Relaxed structures: I4/mcm Mo2B(101) on Fm-3m Cu(111)

2 cells of Mo2B(101) on 7 of Cu(111), with [1-1-1] along [1-21]; the film is strained by +0.4% and −4.7% in the plane and +1.5% along its normal. The learned potential PET-MAD placed the film on the substrate, for up to three pairs of terminations. DFT then relaxed up to 6 Å on each side of the interface, with the rest of the substrate held and the rest of the film rigid, and the same atoms of each slab alone.

The interface (14 B, 42 Cu and 28 Mo atoms), relaxed in r2SCAN+rVV10:
84
Lattice="0 4.3716 0 -8.8338 -2.1858 0 0 0 38.4" pbc="T T F"
Cu -7.571 -1.462 7.457
Cu -6.309 0.724 7.457
Cu -3.785 0.724 7.457
Cu -1.261 0.724 7.457
Cu -5.047 2.909 7.457
Cu -2.523 2.909 7.457
Cu 0.001 2.909 7.457
Cu -6.31 -0.734 9.484
Cu -3.786 -0.734 9.484
Cu -7.572 1.452 9.484
Cu -5.048 1.452 9.484
Cu -2.524 1.452 9.484
Cu 0 1.452 9.484
Cu -1.262 3.638 9.484
Cu -8.829 -2.184 11.517
Cu -7.567 0.002 11.517
Cu -5.043 0.002 11.517
Cu -2.519 0.002 11.517
Cu -6.305 2.188 11.517
Cu -3.781 2.188 11.517
Cu -1.257 2.188 11.517
Cu -7.556 -1.444 13.541
Cu -8.83 0.757 13.523
Cu -6.252 0.721 13.564
Cu -3.765 0.73 13.615
Cu -1.275 0.737 13.565
Cu -5.025 2.9 13.595
Cu -2.522 2.911 13.592
Cu -7.488 1.41 15.498
Cu -0.013 1.528 15.51
Cu -6.31 -0.802 15.624
Cu -1.279 3.634 15.601
Cu -3.777 -0.734 15.662
Cu -5.027 1.441 15.748
Cu -2.489 1.453 15.712
Cu -8.677 -2.122 17.307
Cu -7.575 0.016 17.607
Cu -5.142 -0.147 17.666
Cu -3.708 2.246 17.735
Cu -2.375 0.031 17.802
Cu -1.158 2.198 17.918
Cu -6.272 2.024 18.375
Mo -8.717 1.819 19.647
B -4.817 2.996 19.727
Mo -4.122 0.787 19.772
Mo -6.863 -0.309 20.099
B -0.344 1.819 20.087
Mo -2.504 2.911 20.166
Mo -6.208 1.844 21.336
Mo -1.827 0.731 21.43
B -8.313 -1.359 21.58
B -3.842 1.793 21.843
Mo -4.467 -0.403 22.01
Mo -0.009 2.966 22.036
Mo -6.804 -0.433 23.21
Mo -2.361 2.872 23.252
B -2.975 0.69 23.509
B -7.331 1.742 23.572
Mo -0.573 0.655 23.811
Mo -5.025 1.732 23.83
Mo -4.351 -0.46 25.079
Mo -8.767 0.633 25.079
B -1.989 -0.487 25.372
B -6.406 0.606 25.372
Mo -6.982 -1.588 25.668
Mo -2.565 1.691 25.668
Mo -0.481 0.583 26.915
Mo -4.898 1.676 26.915
B -5.524 -0.485 27.11
B -1.107 2.793 27.11
Mo -3.149 -0.562 27.496
Mo -7.566 0.531 27.496
Mo -6.818 -1.686 28.697
Mo -2.401 1.592 28.697
B -0.002 1.499 29.137
B -4.419 2.592 29.137
Mo -5.145 0.427 29.32
Mo -0.728 3.706 29.32
Mo -3.031 -0.615 30.549
Mo -7.448 0.478 30.549
B -8.103 -1.649 30.661
B -3.686 1.629 30.661
Mo -1.369 1.491 30.991
Mo -5.786 2.584 30.991

The strained slab of I4/mcm Mo2B(101) alone (14 B and 28 Mo atoms), relaxed in r2SCAN+rVV10:
42
Lattice="0 4.3716 0 -8.8338 -2.1858 0 0 0 25.6" pbc="T T F"
Mo -4.183 0.667 7.136
Mo -8.6 1.76 7.136
B -0.271 1.755 7.511
B -4.688 2.848 7.511
Mo -6.807 -0.409 7.606
Mo -2.39 2.869 7.606
Mo -1.81 0.681 8.823
Mo -6.226 1.774 8.823
B -8.302 -1.414 9.045
B -3.885 1.865 9.045
Mo -4.383 -0.359 9.476
Mo -8.8 0.734 9.476
Mo -6.763 -0.489 10.65
Mo -2.346 2.789 10.65
B -2.866 0.586 11.05
B -7.283 1.679 11.05
Mo -0.539 0.603 11.236
Mo -4.956 1.696 11.236
Mo -4.32 -0.502 12.514
Mo -8.737 0.591 12.514
B -6.375 0.565 12.807
B -1.959 3.843 12.807
Mo -6.951 -1.629 13.103
Mo -2.534 1.65 13.103
Mo -0.451 0.542 14.35
Mo -4.868 1.635 14.35
B -5.494 -0.527 14.546
B -1.077 2.752 14.546
Mo -3.118 -0.603 14.931
Mo -7.535 0.49 14.931
Mo -2.37 1.551 16.132
Mo -6.787 2.644 16.132
B -8.806 -0.728 16.573
B -4.389 2.551 16.573
Mo -5.115 0.386 16.755
Mo -0.698 3.665 16.755
Mo -3.001 -0.656 17.984
Mo -7.418 0.437 17.984
B -8.073 -1.691 18.096
B -3.656 1.588 18.096
Mo -1.339 1.45 18.426
Mo -5.756 2.542 18.426
